Relaxed structures: R-3m MoB2(10-14) on Fm-3m TaN(100)

2 cells of MoB2(10-14) on 5 of TaN(100), with [1-210] along [011]; the film is strained by +3.1% and −0.4% in the plane and −0.4% along its normal. The learned potential PET-MAD placed the film on the substrate, for up to three pairs of terminations. DFT then relaxed up to 6 Å on each side of the interface, with the rest of the substrate held and the rest of the film rigid, and the same atoms of each slab alone.

The interface (40 B, 20 Mo, 30 N and 30 Ta atoms), relaxed in r2SCAN+rVV10:
120
Lattice="3.1032 0 0 0 15.5158 0 0 0 38.4" pbc="T T F"
N 2.826 3.003 7.356
N 2.826 6.106 7.356
N 2.826 9.209 7.356
N 2.826 12.312 7.356
N 2.826 15.415 7.356
Ta 1.272 1.448 7.717
Ta 1.272 4.551 7.717
Ta 1.272 7.654 7.717
Ta 1.272 10.757 7.717
Ta 1.272 13.86 7.717
Ta 2.865 3.025 9.643
Ta 2.865 6.128 9.643
Ta 2.865 9.231 9.643
Ta 2.865 12.334 9.643
Ta 2.865 15.437 9.643
N 1.314 1.476 9.894
N 1.314 4.58 9.894
N 1.314 7.683 9.894
N 1.314 10.786 9.894
N 1.314 13.889 9.894
N 2.802 3.011 11.897
N 2.802 6.114 11.897
N 2.802 9.217 11.897
N 2.802 12.32 11.897
N 2.802 15.423 11.897
Ta 1.259 1.462 12.108
Ta 1.259 4.565 12.108
Ta 1.259 7.668 12.108
Ta 1.259 10.771 12.108
Ta 1.259 13.874 12.108
Ta 0.026 0.103 14.076
Ta 0.017 3.225 14.094
Ta 0.049 6.279 14.092
Ta 0.063 9.355 14.078
Ta 0.049 12.485 14.063
N 1.589 10.921 14.301
N 1.583 14.038 14.292
N 1.558 1.668 14.373
N 1.569 4.735 14.447
N 1.587 7.809 14.408
N 3.015 0.008 16.317
N 3.044 9.307 16.332
N 3.055 12.443 16.275
N 3.057 6.276 16.383
Ta 1.401 13.995 16.447
N 3.075 3.104 16.455
Ta 1.496 10.86 16.462
Ta 1.495 1.475 16.566
Ta 1.466 7.78 16.618
Ta 1.517 4.716 16.683
N 1.563 11.138 18.498
N 1.578 13.808 18.498
Ta 0.013 9.518 18.619
Ta 0.012 15.435 18.609
N 1.551 1.582 18.666
N 1.559 7.887 18.729
Ta 3.078 3.305 18.755
Ta 0 6.126 18.818
N 1.541 4.71 18.992
Ta 0.022 12.496 19.19
Mo 1.579 0.895 20.827
B 0.022 10.391 20.816
B 0.027 14.593 20.837
Mo 1.572 8.545 20.852
B 0.022 2.658 20.994
B 0.018 6.775 21.044
B 1.574 10.724 21.626
B 1.572 3.03 21.663
Mo 0.023 12.541 21.807
B 1.577 14.401 21.801
Mo 0.02 4.787 21.885
B 1.57 6.574 21.897
B 1.573 0.176 23.118
B 1.573 7.94 23.138
Mo 0.021 9.727 23.145
Mo 0.021 1.98 23.184
B 1.573 11.511 23.225
B 1.573 3.768 23.265
B 0.022 11.866 24.04
B 0.021 4.118 24.06
Mo 1.572 5.929 24.127
Mo 1.574 13.691 24.101
B 0.021 7.75 24.173
B 0.022 15.512 24.158
B 0.021 1.321 25.446
B 0.022 9.085 25.43
Mo 1.573 3.12 25.493
Mo 1.573 10.883 25.497
B 0.021 4.938 25.59
B 0.021 12.697 25.576
B 1.573 5.286 26.367
Mo 0.021 7.098 26.427
B 1.573 13.044 26.367
Mo 0.021 14.856 26.427
B 1.574 1.142 26.489
B 1.574 8.899 26.489
B 1.574 2.505 27.746
B 1.574 10.263 27.746
Mo 0.023 4.306 27.807
Mo 0.023 12.063 27.807
B 1.572 6.121 27.906
B 1.572 13.879 27.906
Mo 1.574 0.514 28.739
B 0.02 6.472 28.705
Mo 1.574 8.271 28.739
B 0.02 14.23 28.705
B 0.021 2.293 28.792
B 0.021 10.051 28.792
Mo 1.574 5.46 30.061
Mo 1.574 13.217 30.061
B 0.021 3.71 30.195
B 0.021 11.468 30.195
B 0.02 7.123 30.461
B 0.02 14.881 30.461
B 1.573 3.278 30.834
B 1.573 11.036 30.834
Mo 0.022 1.572 30.927
Mo 0.022 9.33 30.927
B 1.572 7.639 30.987
B 1.572 15.397 30.987

The strained slab of R-3m MoB2(10-14) alone (40 B and 20 Mo atoms), relaxed in r2SCAN+rVV10:
60
Lattice="3.1032 0 0 0 15.5158 0 0 0 24" pbc="T T F"
B 2.893 2.483 6.957
B 2.893 10.241 6.957
Mo 1.341 0.762 7.068
B 2.893 6.843 7.142
Mo 1.341 8.52 7.068
B 2.893 14.601 7.142
B 1.341 3.007 7.443
B 1.341 10.765 7.443
B 1.341 6.41 7.767
B 1.341 14.168 7.766
Mo 2.893 4.644 7.906
Mo 2.893 12.402 7.906
B 1.341 0.083 9.182
Mo 2.893 1.87 9.241
B 1.341 7.841 9.182
Mo 2.893 9.628 9.241
B 1.341 3.644 9.257
B 1.341 11.402 9.257
B 2.893 4.024 10.055
B 2.893 11.782 10.055
Mo 1.341 5.827 10.186
B 2.893 7.636 10.214
Mo 1.341 13.585 10.186
B 2.893 15.394 10.214
B 2.893 1.225 11.477
Mo 1.342 3.024 11.537
B 2.893 8.982 11.477
Mo 1.342 10.782 11.537
B 2.893 4.815 11.618
B 2.893 12.573 11.618
B 1.341 5.185 12.403
B 1.341 12.943 12.403
B 1.342 1.041 12.525
Mo 2.892 6.998 12.463
B 1.342 8.799 12.525
Mo 2.892 14.756 12.463
B 1.342 2.404 13.782
Mo 2.894 4.205 13.843
B 1.342 10.162 13.782
Mo 2.894 11.963 13.843
B 1.341 6.02 13.942
B 1.341 13.778 13.942
B 2.892 6.372 14.741
B 2.892 14.13 14.741
Mo 1.342 0.413 14.775
B 2.892 2.193 14.828
Mo 1.342 8.171 14.775
B 2.892 9.951 14.828
Mo 1.342 5.359 16.097
Mo 1.342 13.117 16.097
B 2.893 3.609 16.231
B 2.893 11.367 16.231
B 2.891 7.022 16.497
B 2.891 14.78 16.497
B 1.342 3.178 16.87
B 1.342 10.936 16.87
Mo 2.893 1.472 16.963
B 1.341 7.538 17.023
Mo 2.893 9.23 16.963
B 1.341 15.296 17.023
